Relaxed crystal structures

Ir2MnGa (Fm-3m), relaxed in r2SCAN:
{"group": "Fm-3m", "cell": {"a": 6.053}, "sites": [["Mn", "4a", 0, 0, 0], ["Ga", "4b", 0.5, 0.5, 0.5], ["Ir", "8c", 0.25, 0.25, 0.25]]}

Ir2MnAl (Fm-3m), relaxed in r2SCAN:
{"group": "Fm-3m", "cell": {"a": 6.032}, "sites": [["Mn", "4a", 0, 0, 0], ["Al", "4b", 0.5, 0.5, 0.5], ["Ir", "8c", 0.25, 0.25, 0.25]]}

Ir2MnGe (Fm-3m), relaxed in r2SCAN:
{"group": "Fm-3m", "cell": {"a": 6.077}, "sites": [["Mn", "4a", 0, 0, 0], ["Ge", "4b", 0.5, 0.5, 0.5], ["Ir", "8c", 0.25, 0.25, 0.25]]}

Co7Ir (Fm-3m), relaxed in PBE:
{"group": "Fm-3m", "cell": {"a": 7.165}, "sites": [["Ir", "4a", 0, 0, 0], ["Co", "4b", 0.5, 0.5, 0.5], ["Co", "24d", 0, 0.25, 0.25]]}

TiMnIr2 (Fm-3m), relaxed in r2SCAN:
{"group": "Fm-3m", "cell": {"a": 6.142}, "sites": [["Mn", "4a", 0, 0, 0], ["Ti", "4b", 0.5, 0.5, 0.5], ["Ir", "8c", 0.25, 0.25, 0.25]]}

Ir2MnSn (Fm-3m), relaxed in r2SCAN:
{"group": "Fm-3m", "cell": {"a": 6.286}, "sites": [["Mn", "4a", 0, 0, 0], ["Sn", "4b", 0.5, 0.5, 0.5], ["Ir", "8c", 0.25, 0.25, 0.25]]}

Co6IrPt (Fm-3m), relaxed in r2SCAN:
{"group": "Fm-3m", "cell": {"a": 7.295}, "sites": [["Ir", "4a", 0, 0, 0], ["Pt", "4b", 0.5, 0.5, 0.5], ["Co", "24d", 0, 0.25, 0.25]]}

Co6NiIr (Fm-3m), relaxed in r2SCAN:
{"group": "Fm-3m", "cell": {"a": 7.156}, "sites": [["Ir", "4a", 0, 0, 0], ["Ni", "4b", 0.5, 0.5, 0.5], ["Co", "24d", 0, 0.25, 0.25]]}

Co6IrPd (Fm-3m), relaxed in PBE:
{"group": "Fm-3m", "cell": {"a": 7.28}, "sites": [["Ir", "4a", 0, 0, 0], ["Pd", "4b", 0.5, 0.5, 0.5], ["Co", "24d", 0, 0.25, 0.25]]}

Co6RhIr (Fm-3m), relaxed in r2SCAN:
{"group": "Fm-3m", "cell": {"a": 7.263}, "sites": [["Ir", "4a", 0, 0, 0], ["Rh", "4b", 0.5, 0.5, 0.5], ["Co", "24d", 0, 0.25, 0.25]]}
